Relaxed crystal structures

SrRu2 (Fd-3m), relaxed in r2SCAN:
{"group": "Fd-3m", "origin": 2, "cell": {"a": 7.75}, "sites": [["Sr", "8b", 0.375, 0.375, 0.375], ["Ru", "16c", 0, 0, 0]]}

Sr2Rh3As (R-3m), relaxed in r2SCAN:
{"group": "R-3m", "cell": {"a": 5.656, "c": 12.26}, "sites": [["Sr", "6c", 0, 0, 0.3729], ["Rh", "9d", 0.5, 0, 0.5], ["As", "3a", 0, 0, 0]]}

SrRh2Pb (Fm-3m), relaxed in r2SCAN:
{"group": "Fm-3m", "cell": {"a": 6.823}, "sites": [["Sr", "4a", 0, 0, 0], ["Pb", "4b", 0.5, 0.5, 0.5], ["Rh", "8c", 0.25, 0.25, 0.25]]}

Sr2RhAu (Fm-3m), relaxed in r2SCAN:
{"group": "Fm-3m", "cell": {"a": 7.402}, "sites": [["Rh", "4a", 0, 0, 0], ["Au", "4b", 0.5, 0.5, 0.5], ["Sr", "8c", 0.25, 0.25, 0.25]]}

SrRh2Sb2 (I4/mmm), relaxed in r2SCAN:
{"group": "I4/mmm", "cell": {"a": 4.491, "c": 11.332}, "sites": [["Sr", "2a", 0, 0, 0], ["Rh", "4d", 0, 0.5, 0.25], ["Sb", "4e", 0, 0, 0.3663]]}

SrRh2Sb2 (I4/mmm), relaxed in PBEsol:
{"group": "I4/mmm", "cell": {"a": 4.496, "c": 11.046}, "sites": [["Sr", "2a", 0, 0, 0], ["Rh", "4d", 0, 0.5, 0.25], ["Sb", "4e", 0, 0, 0.3654]]}

SrRhCuGe2 (I-4m2), relaxed in PBEsol:
{"group": "I-4m2", "cell": {"a": 4.214, "c": 10.387}, "sites": [["Sr", "2a", 0, 0, 0], ["Rh", "2c", 0, 0.5, 0.25], ["Cu", "2d", 0, 0.5, 0.75], ["Ge", "4e", 0, 0, 0.3697]]}

SrRh2SbAs (I4mm), relaxed in r2SCAN:
{"group": "I4mm", "cell": {"a": 4.138, "c": 12.631}, "sites": [["Sr", "2a", 0, 0, 0.98], ["Rh", "4b", 0, 0.5, 0.2549], ["As", "2a", 0, 0, 0.3557], ["Sb", "2a", 0, 0, 0.6277]]}

SrRuPdAs2 (I-4m2), relaxed in PBEsol:
{"group": "I-4m2", "cell": {"a": 4.051, "c": 11.921}, "sites": [["Sr", "2a", 0, 0, 0], ["Ru", "2c", 0, 0.5, 0.25], ["Pd", "2d", 0, 0.5, 0.75], ["As", "4e", 0, 0, 0.3672]]}

SrRuPdAs2 (I-4m2), relaxed in r2SCAN:
{"group": "I-4m2", "cell": {"a": 4.071, "c": 12.263}, "sites": [["Sr", "2a", 0, 0, 0], ["Ru", "2c", 0, 0.5, 0.25], ["Pd", "2d", 0, 0.5, 0.75], ["As", "4e", 0, 0, 0.364]]}
